Relaxed crystal structures

HoPt8 (I4/mmm), relaxed in r2SCAN:
{"group": "I4/mmm", "cell": {"a": 8.499, "c": 3.996}, "sites": [["Ho", "2a", 0, 0, 0], ["Pt", "8h", 0.3318, 0.3318, 0], ["Pt", "8i", 0.3342, 0, 0]]}

Pt8In (I4/mmm), relaxed in r2SCAN:
{"group": "I4/mmm", "cell": {"a": 8.43, "c": 3.968}, "sites": [["Pt", "8h", 0.333, 0.333, 0], ["Pt", "8i", 0.3336, 0, 0], ["In", "2a", 0, 0, 0]]}

ZrPt8 (I4/mmm), relaxed in r2SCAN:
{"group": "I4/mmm", "cell": {"a": 8.444, "c": 3.969}, "sites": [["Zr", "2a", 0, 0, 0], ["Pt", "8h", 0.3351, 0.3351, 0], ["Pt", "8i", 0.3321, 0, 0]]}

TcPt8 (I4/mmm), relaxed in r2SCAN:
{"group": "I4/mmm", "cell": {"a": 8.353, "c": 3.925}, "sites": [["Tc", "2a", 0, 0, 0], ["Pt", "8h", 0.3369, 0.3369, 0], ["Pt", "8i", 0.3298, 0, 0]]}

TaPt8 (I4/mmm), relaxed in r2SCAN:
{"group": "I4/mmm", "cell": {"a": 8.404, "c": 3.928}, "sites": [["Ta", "2a", 0, 0, 0], ["Pt", "8h", 0.3379, 0.3379, 0], ["Pt", "8i", 0.3297, 0, 0]]}

Pt8Te (I4/mmm), relaxed in r2SCAN:
{"group": "I4/mmm", "cell": {"a": 8.505, "c": 3.976}, "sites": [["Pt", "8h", 0.3316, 0.3316, 0], ["Pt", "8i", 0.3349, 0, 0], ["Te", "2a", 0, 0, 0]]}
